Relaxed structures: R-3m RbLaO2(10-14) on I-42d CuBSe2(101)

4 cells of RbLaO2(10-14) on 4 of CuBSe2(101), with [04-4-1] along [010]; the film is strained by +3.1% and −3.0% in the plane and +0.4% along its normal. The learned potential PET-MAD placed the film on the substrate, for up to three pairs of terminations. DFT then relaxed up to 6 Å on each side of the interface, with the rest of the substrate held and the rest of the film rigid, and the same atoms of each slab alone.

The interface (32 B, 32 Cu, 28 La, 56 O, 28 Rb and 64 Se atoms), relaxed in r2SCAN+rVV10:
240
Lattice="-10.5466 0 0 0 -10.9908 0 0 0 50.4" pbc="T T F"
Se -6.628 -10.466 7.058
Se -1.355 -10.466 7.058
Se -9.264 -4.971 7.058
Se -3.991 -4.971 7.058
Se -6.82 -7.179 7.756
Se -1.547 -7.179 7.756
Se -9.457 -1.684 7.756
Se -4.183 -1.684 7.756
B -7.62 -8.999 7.942
B -2.347 -8.999 7.942
B -10.257 -3.503 7.942
B -4.984 -3.503 7.942
B -7.918 -5.579 8.476
B -2.644 -5.579 8.476
B -5.281 -0.084 8.476
B -0.008 -0.084 8.476
Se -9.309 -9.359 8.872
Se -4.036 -9.359 8.872
Se -6.673 -3.863 8.872
Se -1.399 -3.863 8.872
Cu -5.331 -7.52 9.604
Cu -0.058 -7.52 9.604
Cu -7.968 -2.025 9.604
Cu -2.695 -2.025 9.604
Se -8.979 -5.922 10.23
Se -3.705 -5.922 10.23
Se -6.342 -0.426 10.23
Se -1.069 -0.426 10.23
Cu -7.906 -9.701 10.763
Cu -2.633 -9.701 10.763
Cu -10.543 -4.206 10.763
Cu -5.27 -4.206 10.763
Se -6.594 -7.894 11.579
Se -1.321 -7.894 11.579
Se -9.231 -2.399 11.579
Se -3.957 -2.399 11.579
B -7.912 -6.333 11.955
B -2.639 -6.333 11.955
B -5.276 -0.838 11.955
B -0.002 -0.838 11.955
Se -9.472 -10.131 12.523
Se -4.198 -10.131 12.523
Se -6.835 -4.635 12.523
Se -1.562 -4.635 12.523
B -5.273 -8.44 13.101
B 0 -8.44 13.101
B -7.91 -2.945 13.101
B -2.637 -2.945 13.101
Se -9.228 -6.867 13.466
Se -3.955 -6.867 13.466
Se -6.592 -1.372 13.466
Se -1.318 -1.372 13.466
Cu -7.91 -10.556 14.258
Cu -2.637 -10.556 14.258
Cu -5.273 -5.06 14.258
Cu 0 -5.06 14.258
Se -6.348 -8.865 14.836
Se -1.075 -8.865 14.836
Se -8.985 -3.37 14.836
Se -3.712 -3.37 14.836
Cu -7.91 -7.175 15.414
Cu -2.637 -7.175 15.414
Cu -5.273 -1.68 15.414
Cu 0 -1.68 15.414
Se -9.228 -10.864 16.206
Se -3.955 -10.864 16.206
Se -6.592 -5.369 16.206
Se -1.318 -5.369 16.206
B -5.273 -9.291 16.571
B 0 -9.291 16.571
B -7.91 -3.795 16.571
B -2.637 -3.795 16.571
Se -9.472 -7.601 17.149
Se -4.198 -7.601 17.149
Se -6.835 -2.105 17.149
Se -1.562 -2.105 17.149
B -5.273 -5.91 17.728
B 0 -5.91 17.728
B -7.91 -0.415 17.728
B -2.637 -0.415 17.728
Se -6.592 -9.832 18.093
Se -1.318 -9.832 18.093
Se -9.228 -4.337 18.093
Se -3.955 -4.337 18.093
Cu -7.91 -8.025 18.884
Cu -2.637 -8.025 18.884
Cu -5.273 -2.53 18.884
Cu 0 -2.53 18.884
Se -8.986 -0.847 19.442
Se -6.362 -6.333 19.496
Se -1.078 -6.331 19.472
Se -3.74 -0.83 19.464
Cu -0.017 -10.176 20.038
Cu -5.327 -10.167 20.09
Cu -7.945 -4.663 20.085
Cu -2.701 -4.7 20.073
Se -1.378 -2.861 20.742
Se -9.261 -8.34 20.775
Se -3.988 -8.329 20.76
Se -6.584 -2.851 20.834
B -5.286 -6.801 21.242
B -0.004 -6.785 21.211
B -7.914 -1.283 21.166
B -2.655 -1.295 21.182
Se -1.602 -10.58 21.732
Se -6.919 -10.571 21.791
Se -9.512 -5.079 21.811
Se -4.212 -5.116 21.839
B -2.661 -8.818 22.236
B -8.082 -8.876 22.349
B -0.17 -3.391 22.328
B -5.307 -3.407 22.394
Se -9.365 -1.777 22.604
Se -1.265 -7.365 22.746
Se -6.64 -7.394 22.802
Se -3.881 -1.876 22.78
Cu -5.051 -10.82 23.103
Cu -2.272 -5.262 23.139
Cu -10.474 -10.779 23.309
Cu -7.69 -5.319 23.259
Cu -7.958 -2.897 23.91
Se -3.533 -9.209 24.008
Se -8.867 -9.327 24.181
Se -0.922 -3.613 24.156
Se -6.018 -3.881 24.276
Cu -5.755 -8.532 24.71
Cu -3.411 -0.549 24.84
Cu -0.457 -9.267 25.202
Rb -0.785 -6.231 26.43
Rb -6.342 -0.819 26.365
O -5.846 -8.698 26.602
Rb -3.429 -3.623 26.594
O -3.235 -0.59 26.697
O -1.02 -9.247 26.986
La -3.489 -9.011 27.029
La -6.132 -6.188 26.979
O -8.438 -5.96 27.041
La -0.757 -0.985 26.975
La -8.807 -3.643 27.081
Rb -8.582 -8.886 27.234
O -0.585 -3.223 27.226
O -3.666 -6.642 27.282
O -6.344 -3.835 27.341
O -8.967 -1.147 27.288
O -3.322 -8.973 29.345
O -5.967 -6.208 29.318
O -0.73 -0.601 29.29
O -8.612 -3.426 29.423
Rb -3.585 -1.044 29.508
La -3.528 -6.402 29.627
Rb -6.163 -9.238 29.678
La -0.897 -9.172 29.654
Rb -8.843 -6.38 29.742
La -6.171 -3.662 29.65
La -8.816 -0.966 29.654
Rb -0.931 -3.728 29.781
O -1.135 -6.78 29.948
O -3.775 -3.999 29.941
O -6.427 -1.2 29.944
O -9.061 -9.475 29.955
O -0.822 -9.091 32.112
O -3.458 -6.343 32.112
O -6.095 -3.595 32.112
O -8.732 -0.848 32.112
La -8.946 -9.362 32.368
Rb -3.67 -9.366 32.369
Rb -6.307 -6.618 32.369
La -1.036 -6.614 32.368
Rb -8.944 -3.87 32.369
La -3.673 -3.866 32.368
La -6.31 -1.119 32.368
Rb -1.034 -1.123 32.369
O -6.525 -9.637 32.625
O -9.162 -6.889 32.625
O -1.252 -4.141 32.625
O -3.889 -1.394 32.625
O -8.844 -9.208 34.809
O -0.934 -6.46 34.809
O -3.571 -3.713 34.809
O -6.208 -0.965 34.809
La -6.422 -9.479 35.065
Rb -1.146 -9.483 35.066
La -9.059 -6.731 35.065
Rb -3.783 -6.735 35.066
Rb -6.42 -3.988 35.066
La -1.149 -3.984 35.065
Rb -9.056 -1.24 35.066
La -3.786 -1.236 35.065
O -4.001 -9.754 35.322
O -6.638 -7.006 35.322
O -9.275 -4.259 35.322
O -1.365 -1.511 35.322
O -6.32 -9.325 37.506
O -8.957 -6.578 37.506
O -1.047 -3.83 37.506
O -3.683 -1.082 37.506
Rb -9.169 -9.6 37.763
La -3.898 -9.596 37.762
Rb -1.259 -6.853 37.763
La -6.535 -6.849 37.762
La -9.171 -4.101 37.762
Rb -3.895 -4.105 37.763
Rb -6.532 -1.357 37.763
La -1.262 -1.353 37.762
O -1.477 -9.871 38.019
O -4.114 -7.124 38.019
O -6.75 -4.376 38.019
O -9.387 -1.628 38.019
O -3.808 -9.498 40.196
O -6.445 -6.75 40.196
O -9.081 -4.002 40.196
O -1.171 -1.254 40.196
Rb -6.635 -9.75 40.437
Rb -9.272 -7.002 40.437
Rb -1.362 -4.254 40.437
Rb -3.998 -1.506 40.437
La -1.417 -9.798 40.499
La -4.053 -7.05 40.499
La -6.69 -4.303 40.499
La -9.326 -1.555 40.499
O -9.507 -10.055 40.751
O -1.597 -7.308 40.751
O -4.233 -4.56 40.751
O -6.87 -1.812 40.751
O -1.276 -9.661 42.86
O -3.913 -6.913 42.86
O -6.549 -4.166 42.86
O -9.186 -1.418 42.86
La -9.332 -9.871 43.056
La -1.422 -7.123 43.056
La -4.058 -4.376 43.056
La -6.695 -1.628 43.056
O -7.004 -10.26 43.18
O -9.64 -7.513 43.18
O -1.73 -4.765 43.18
O -4.367 -2.017 43.18
Rb -4.144 -9.862 43.399
Rb -6.781 -7.115 43.399
Rb -9.418 -4.367 43.399
Rb -1.508 -1.619 43.399

The strained slab of R-3m RbLaO2(10-14) alone (28 La, 56 O and 28 Rb atoms), relaxed in r2SCAN+rVV10:
112
Lattice="-10.5466 0 0 0 -10.9908 0 0 0 30.24" pbc="T T F"
Rb -0.846 -6.38 6.85
Rb -6.119 -0.886 6.848
Rb -8.755 -9.127 6.852
Rb -3.482 -3.632 6.85
O -5.896 -8.73 7.004
O -8.533 -5.982 7.004
O -0.623 -3.235 7.004
O -3.26 -0.487 7.004
La -3.566 -9.112 7.133
La -6.202 -6.364 7.132
La -8.839 -3.617 7.133
La -0.929 -0.868 7.133
O -1.089 -9.339 7.309
O -3.725 -6.592 7.308
O -6.362 -3.844 7.308
O -8.999 -1.097 7.308
O -3.399 -8.94 9.429
O -6.035 -6.193 9.428
O -8.672 -3.445 9.428
O -0.762 -0.697 9.428
La -0.945 -9.187 9.693
La -3.581 -6.439 9.693
La -6.218 -3.691 9.693
La -8.854 -0.944 9.693
Rb -6.252 -9.221 9.76
Rb -8.888 -6.476 9.759
Rb -0.978 -3.726 9.759
Rb -3.615 -0.978 9.76
O -9.097 -9.493 9.966
O -1.187 -6.745 9.966
O -3.824 -3.998 9.966
O -6.461 -1.25 9.966
O -0.873 -9.107 12.163
O -3.509 -6.359 12.163
O -6.146 -3.611 12.163
O -8.783 -0.864 12.163
La -8.997 -9.378 12.419
Rb -3.721 -9.382 12.42
Rb -6.358 -6.634 12.42
La -1.087 -6.63 12.419
Rb -8.995 -3.886 12.42
La -3.724 -3.882 12.419
La -6.361 -1.135 12.419
Rb -1.085 -1.138 12.42
O -6.576 -9.653 12.676
O -9.213 -6.905 12.676
O -1.303 -4.157 12.676
O -3.94 -1.41 12.676
O -8.895 -9.224 14.86
O -0.985 -6.476 14.86
O -3.622 -3.729 14.86
O -6.259 -0.981 14.86
La -6.473 -9.495 15.116
Rb -1.197 -9.499 15.117
Rb -3.834 -6.751 15.117
La -9.11 -6.747 15.116
Rb -6.471 -4.003 15.117
La -1.2 -4 15.116
Rb -9.107 -1.256 15.117
La -3.837 -1.252 15.116
O -4.052 -9.77 15.373
O -6.689 -7.022 15.373
O -9.326 -4.275 15.373
O -1.416 -1.527 15.373
O -6.371 -9.341 17.557
O -9.008 -6.594 17.557
O -1.098 -3.846 17.557
O -3.735 -1.098 17.557
Rb -9.22 -9.616 17.814
La -3.949 -9.612 17.813
La -6.586 -6.865 17.813
Rb -1.31 -6.869 17.814
La -9.223 -4.117 17.813
Rb -3.946 -4.121 17.814
Rb -6.583 -1.373 17.814
La -1.312 -1.369 17.813
O -1.528 -9.887 18.07
O -4.165 -7.14 18.07
O -6.802 -4.392 18.07
O -9.438 -1.644 18.07
O -3.859 -9.513 20.247
O -6.496 -6.766 20.247
O -9.132 -4.018 20.247
O -1.222 -1.27 20.247
Rb -6.686 -9.765 20.488
Rb -9.323 -7.018 20.488
Rb -1.413 -4.27 20.488
Rb -4.049 -1.522 20.488
La -1.468 -9.814 20.55
La -4.104 -7.066 20.55
La -6.741 -4.319 20.55
La -9.378 -1.571 20.55
O -9.558 -10.071 20.802
O -1.648 -7.324 20.802
O -4.284 -4.576 20.802
O -6.921 -1.828 20.802
O -1.327 -9.677 22.911
O -3.964 -6.929 22.911
O -6.6 -4.181 22.911
O -9.237 -1.434 22.911
La -9.383 -9.887 23.107
La -1.473 -7.139 23.107
La -4.109 -4.392 23.107
La -6.746 -1.644 23.107
O -7.055 -10.276 23.231
O -9.691 -7.529 23.231
O -1.781 -4.781 23.231
O -4.418 -2.033 23.231
Rb -4.195 -9.878 23.451
Rb -6.832 -7.131 23.451
Rb -9.469 -4.383 23.451
Rb -1.559 -1.635 23.451

The interface (32 B, 32 Cu, 28 La, 56 O, 28 Rb and 64 Se atoms), relaxed in r2SCAN+rVV10:
240
Lattice="-10.5466 0 0 0 -10.9908 0 0 0 50.4" pbc="T T F"
Se -8.588 -8.335 6.901
Se -3.314 -8.335 6.901
Se -5.951 -2.84 6.901
Se -0.678 -2.84 6.901
Cu -10.464 -9.468 7.171
Cu -5.19 -9.468 7.171
Cu -7.827 -3.973 7.171
Cu -2.554 -3.973 7.171
Cu -10.296 -7.067 7.953
Cu -5.023 -7.067 7.953
Cu -7.66 -1.572 7.953
Cu -2.386 -1.572 7.953
Se -6.666 -10.48 8.503
Se -1.393 -10.48 8.503
Se -9.303 -4.985 8.503
Se -4.029 -4.985 8.503
B -7.97 -8.834 8.802
B -2.696 -8.834 8.802
B -5.333 -3.339 8.802
B -0.06 -3.339 8.802
Se -6.838 -7.171 9.431
Se -1.565 -7.171 9.431
Se -9.474 -1.675 9.431
Se -4.201 -1.675 9.431
B -10.544 -10.966 10
B -5.271 -10.966 10
B -7.907 -5.471 10
B -2.634 -5.471 10
Se -9.243 -9.391 10.367
Se -3.97 -9.391 10.367
Se -6.607 -3.896 10.367
Se -1.334 -3.896 10.367
Cu -5.276 -7.581 11.156
Cu -0.003 -7.581 11.156
Cu -7.912 -2.085 11.156
Cu -2.639 -2.085 11.156
Se -8.985 -5.902 11.731
Se -3.711 -5.902 11.731
Se -6.348 -0.406 11.731
Se -1.075 -0.406 11.731
Cu -7.91 -9.706 12.306
Cu -2.637 -9.706 12.306
Cu -5.273 -4.21 12.306
Cu 0 -4.21 12.306
Se -6.592 -7.899 13.098
Se -1.318 -7.899 13.098
Se -9.228 -2.403 13.098
Se -3.955 -2.403 13.098
B -7.91 -6.325 13.463
B -2.637 -6.325 13.463
B -5.273 -0.83 13.463
B 0 -0.83 13.463
Se -9.472 -10.131 14.041
Se -4.198 -10.131 14.041
Se -6.835 -4.635 14.041
Se -1.562 -4.635 14.041
B -5.273 -8.44 14.62
B 0 -8.44 14.62
B -7.91 -2.945 14.62
B -2.637 -2.945 14.62
Se -9.228 -6.867 14.985
Se -3.955 -6.867 14.985
Se -6.592 -1.372 14.985
Se -1.318 -1.372 14.985
Cu -7.91 -10.556 15.776
Cu -2.637 -10.556 15.776
Cu -5.273 -5.06 15.776
Cu 0 -5.06 15.776
Se -6.348 -8.865 16.355
Se -1.075 -8.865 16.355
Se -8.985 -3.37 16.355
Se -3.712 -3.37 16.355
Cu -7.91 -7.175 16.933
Cu -2.637 -7.175 16.933
Cu -5.273 -1.68 16.933
Cu 0 -1.68 16.933
Se -9.228 -10.864 17.725
Se -3.955 -10.864 17.725
Se -6.592 -5.369 17.725
Se -1.318 -5.369 17.725
B -5.273 -9.291 18.09
B 0 -9.291 18.09
B -7.91 -3.795 18.09
B -2.637 -3.795 18.09
Se -9.472 -7.601 18.668
Se -4.198 -7.601 18.668
Se -6.835 -2.105 18.668
Se -1.562 -2.105 18.668
B -5.289 -5.907 19.242
B -0.015 -5.904 19.242
B -7.922 -0.406 19.232
B -2.648 -0.407 19.233
Se -6.605 -9.835 19.612
Se -1.33 -9.833 19.612
Se -9.244 -4.343 19.615
Se -3.971 -4.341 19.611
Cu -2.644 -8.029 20.445
Cu -7.93 -8.04 20.469
Cu -5.296 -2.55 20.479
Cu -0.019 -2.542 20.472
Se -8.998 -0.803 20.942
Se -3.721 -0.811 20.942
Se -6.355 -6.313 20.971
Se -1.083 -6.307 20.97
Cu -5.366 -10.206 21.605
Cu -0.093 -10.195 21.604
Cu -8.029 -4.739 21.615
Cu -2.74 -4.716 21.602
Se -9.346 -8.361 22.327
Se -4.057 -8.373 22.299
Se -6.746 -2.893 22.3
Se -1.456 -2.881 22.313
B -5.284 -6.676 22.706
B -0.043 -6.645 22.727
B -7.942 -1.164 22.678
B -2.67 -1.168 22.687
B -5.014 -3.236 23.138
B -7.642 -8.756 23.202
B -2.386 -8.743 23.248
B -10.286 -3.228 23.186
Se -6.854 -10.579 23.442
Se -1.584 -10.569 23.436
Se -4.221 -5.062 23.446
Se -9.502 -5.054 23.474
Se -4.078 -1.746 24.043
Se -6.592 -7.35 24.13
Se -1.349 -7.317 24.149
Se -9.33 -1.729 24.059
Rb -10.523 -9.065 26.843
O -2.887 -8.611 26.909
Rb -5.266 -3.551 26.924
Rb -7.949 -6.201 27.017
O -0.24 -5.865 27.018
Rb -2.611 -0.737 26.973
O -5.501 -0.371 27.026
La -5.232 -8.985 27.083
La -2.577 -6.226 27.122
O -8.122 -3.146 27.108
La -10.464 -3.505 27.151
La -7.818 -0.785 27.151
O -7.684 -9.24 27.317
O -5.036 -6.465 27.342
O -2.387 -3.739 27.352
O -10.295 -1.006 27.351
O -5.358 -8.835 29.408
O -2.722 -6.104 29.438
O -0.083 -3.355 29.449
O -7.983 -0.591 29.456
La -7.805 -9.09 29.709
Rb -2.505 -9.117 29.729
La -5.168 -6.349 29.716
La -2.535 -3.596 29.721
La -10.435 -0.847 29.726
Rb -10.429 -6.386 29.773
Rb -7.778 -3.614 29.817
Rb -5.136 -0.869 29.77
O -10.206 -9.396 29.988
O -7.571 -6.648 29.994
O -4.928 -3.898 29.993
O -2.288 -1.145 29.991
O -7.888 -8.999 32.182
O -5.252 -6.251 32.182
O -2.615 -3.503 32.182
O -10.525 -0.756 32.182
La -10.31 -9.27 32.438
Rb -5.04 -9.274 32.439
La -7.674 -6.522 32.438
Rb -2.403 -6.526 32.439
Rb -10.313 -3.778 32.439
La -5.037 -3.774 32.438
Rb -7.676 -1.03 32.439
La -2.4 -1.027 32.438
O -2.185 -9.545 32.695
O -10.095 -6.797 32.695
O -7.458 -4.05 32.695
O -4.821 -1.302 32.695
O -10.412 -9.116 34.88
O -7.776 -6.368 34.88
O -5.139 -3.621 34.88
O -2.502 -0.873 34.88
Rb -7.564 -9.391 35.136
La -2.288 -9.387 35.135
La -10.198 -6.639 35.135
Rb -4.927 -6.643 35.136
La -7.561 -3.892 35.135
Rb -2.291 -3.895 35.136
Rb -10.201 -1.148 35.136
La -4.924 -1.144 35.135
O -4.709 -9.662 35.392
O -2.072 -6.914 35.392
O -9.982 -4.167 35.392
O -7.345 -1.419 35.392
O -2.39 -9.233 37.577
O -10.3 -6.486 37.577
O -7.663 -3.738 37.577
O -5.027 -0.99 37.577
Rb -10.088 -9.508 37.833
La -4.812 -9.504 37.832
Rb -7.451 -6.76 37.833
La -2.175 -6.757 37.832
La -10.085 -4.009 37.832
Rb -4.815 -4.013 37.833
La -7.449 -1.261 37.832
Rb -2.178 -1.265 37.833
O -7.233 -9.779 38.089
O -4.596 -7.032 38.089
O -1.96 -4.284 38.089
O -9.87 -1.536 38.089
O -4.902 -9.405 40.267
O -2.265 -6.658 40.267
O -10.175 -3.91 40.267
O -7.539 -1.162 40.267
Rb -2.075 -9.658 40.508
Rb -9.985 -6.91 40.508
Rb -7.348 -4.162 40.508
Rb -4.712 -1.414 40.508
La -7.293 -9.706 40.569
La -4.657 -6.958 40.569
La -2.02 -4.211 40.569
La -9.93 -1.463 40.569
O -9.75 -9.963 40.822
O -7.113 -7.216 40.822
O -4.477 -4.468 40.822
O -1.84 -1.72 40.822
O -7.434 -9.569 42.931
O -4.797 -6.821 42.931
O -2.161 -4.074 42.931
O -10.071 -1.326 42.931
La -9.925 -9.779 43.126
La -7.288 -7.031 43.126
La -4.652 -4.284 43.126
La -2.015 -1.536 43.126
O -1.706 -10.168 43.25
O -9.616 -7.421 43.25
O -6.98 -4.673 43.25
O -4.343 -1.925 43.25
Rb -4.566 -9.771 43.47
Rb -1.929 -7.023 43.47
Rb -9.839 -4.275 43.47
Rb -7.202 -1.527 43.47
